Relaxed point defects in MgSnAsP (I212121)

Each is one defect in a periodic cell, named by the atoms that it adds and removes. Nearby atoms may have rearranged, and its site needn't be the most stable one. Unless it was free, the lattice is the bulk crystal's, which may come from another functional.

One interstitial H atom (As12HMg12P12Sn12, charge +1), loosely relaxed in HSE06:
49
Lattice="-2.967 -9.016 -5.8371 2.967 -9.016 5.8371 -11.8681 0 0" pbc="T T T"
Mg -8.827 -7.521 -4.47
Mg -2.924 -7.531 -4.482
Sn -11.819 -10.51 -4.411
Sn -5.927 -10.509 -4.372
As -13.347 -12.001 -2.931
As -7.454 -11.999 -2.861
As -10.33 -8.989 -2.925
As -4.391 -9.005 -2.922
As -13.355 -6.004 -2.929
As -7.401 -5.987 -2.93
Sn -11.895 -13.614 -1.528
Sn -5.886 -7.482 -1.452
Sn -5.889 -13.516 -1.446
Mg -2.955 -10.52 -1.381
Sn -11.825 -7.477 -1.447
Mg -8.845 -4.492 -1.367
Mg -2.919 -4.478 -1.373
Mg -8.868 -10.397 -1.341
P -10.273 -12.244 -0.057
P -1.513 -8.89 -0.066
P -7.337 -15.019 -0.033
P -1.449 -14.977 0.014
P -4.42 -12.067 -0.007
P -7.35 -8.927 0.007
P -10.343 -6.04 -0.007
P -4.423 -6.015 -0.02
P -7.371 -2.93 -0.014
P -1.471 -2.941 0.025
P -10.348 -0.063 -0.008
P -4.404 -0.054 -0.009
H -11.252 -12.078 0.981
Sn -2.932 -13.5 1.421
Mg -5.887 -10.507 1.357
Sn -8.84 -7.479 1.409
Sn -2.961 -7.456 1.425
Mg -5.886 -4.46 1.355
Mg 0.032 -4.494 1.358
Sn -8.744 -13.632 1.486
Mg -0.154 -10.189 1.528
As -7.337 -12.004 2.922
As -1.406 -11.998 2.899
As -10.314 -8.955 2.946
As -4.438 -9 2.894
As -7.312 -6.008 2.889
As -1.414 -5.998 2.908
Sn -8.875 -10.538 4.421
Sn -2.931 -10.494 4.389
Mg -5.901 -7.535 4.461
Mg 0.027 -7.494 4.48

One interstitial H atom (As12HMg12P12Sn12, atomic moments summing to 0.5 μB), loosely relaxed in HSE06:
49
Lattice="-2.967 -9.016 -5.8371 2.967 -9.016 5.8371 -11.8681 0 0" pbc="T T T"
Mg -8.824 -7.542 -4.451
Sn -11.853 -10.485 -4.445
Sn -5.892 -10.5 -4.386
Mg -2.906 -7.445 -4.447
As -1.604 -11.959 -3.076
As -7.409 -11.993 -2.862
As -10.352 -9.013 -2.922
As -4.386 -8.973 -2.919
As -7.417 -6.002 -2.893
As -13.261 -5.935 -2.942
Sn -12.054 -13.484 -1.522
Sn -11.841 -7.486 -1.451
Sn -5.858 -13.534 -1.44
Mg -2.952 -10.511 -1.392
Sn -5.899 -7.498 -1.419
Mg -2.943 -4.493 -1.417
Mg -8.887 -10.432 -1.335
Mg -8.797 -4.509 -1.275
P -10.367 -12.216 -0.079
P -10.361 -18.015 -0.009
P -7.279 -15.028 -0.014
P -1.502 -14.999 0.003
P -4.416 -12.055 -0.001
P -7.37 -8.955 0.03
P -1.491 -8.927 -0.045
P -10.345 -6.07 -0.005
P -4.435 -6.012 -0.003
P -7.335 -2.914 0.035
P -1.495 -2.925 -0.042
P -4.394 -0.051 -0.003
H -11.166 -12.426 1.066
Mg -0.015 -10.382 1.327
Mg -0.019 -4.508 1.261
Sn -2.959 -13.526 1.429
Mg -5.866 -10.494 1.396
Sn -8.859 -7.493 1.44
Sn -2.946 -7.473 1.412
Mg -5.899 -4.477 1.418
Sn -8.625 -13.499 1.479
As -1.426 -11.99 2.865
As -10.358 -9.018 2.905
As -4.437 -8.958 2.922
As -1.4 -5.997 2.876
As -7.433 -5.938 2.937
As -7.204 -11.957 3.064
Sn -8.848 -10.498 4.419
Sn -2.927 -10.489 4.391
Mg 0.019 -7.522 4.446
Mg -5.917 -7.441 4.461

One interstitial H atom (As12HMg12P12Sn12, charge -1), relaxed in HSE06:
49
Lattice="-2.967 -9.016 -5.8371 2.967 -9.016 5.8371 -11.8681 0 0" pbc="T T T"
P -7.454 -9.047 -5.793
Mg -8.958 -7.493 -4.462
Mg -2.972 -7.5 -4.476
Sn -11.93 -10.532 -4.396
Sn -5.957 -10.456 -4.351
As -1.64 -12.109 -3.039
As -1.512 -6.018 -2.95
As -7.435 -12.009 -2.882
As -10.381 -9.043 -2.93
As -4.428 -8.971 -2.874
As -7.481 -5.998 -2.918
Sn -11.945 -13.499 -1.47
Sn -5.917 -13.482 -1.36
Mg -8.935 -10.517 -1.36
Mg -2.949 -10.537 -1.388
Sn -11.868 -7.506 -1.444
Sn -5.99 -7.504 -1.409
Mg -8.914 -4.467 -1.376
Mg -2.785 -4.686 -1.117
P -7.448 -14.918 0.019
P -1.492 -14.936 0.042
P -10.455 -12.051 -0.014
P -7.449 -8.977 0.022
P -1.478 -8.958 -0.009
P -10.355 -6.067 -0.034
P -4.583 -6.046 0.047
P -7.439 -2.912 -0.008
P -1.496 -2.797 0.016
P -4.423 -12.036 0.073
H -1.612 -5.806 0.12
Mg -0.265 -4.702 1.174
Sn -8.956 -13.486 1.431
Mg -5.905 -10.454 1.424
Mg -0.058 -10.53 1.425
Sn -8.911 -7.489 1.44
Sn -2.848 -7.33 1.355
Mg -5.991 -4.451 1.406
Sn -2.933 -13.49 1.521
As -7.422 -11.981 2.913
As 1.421 -8.969 2.915
As -4.379 -8.946 2.871
As -7.407 -5.995 2.948
As -1.36 -12.1 3.069
As -1.433 -5.997 3.089
Sn -2.952 -10.501 4.384
Sn -8.908 -10.441 4.391
Mg -5.876 -7.509 4.436
Mg 0.01 -7.523 4.567
P -7.401 -9.017 5.821
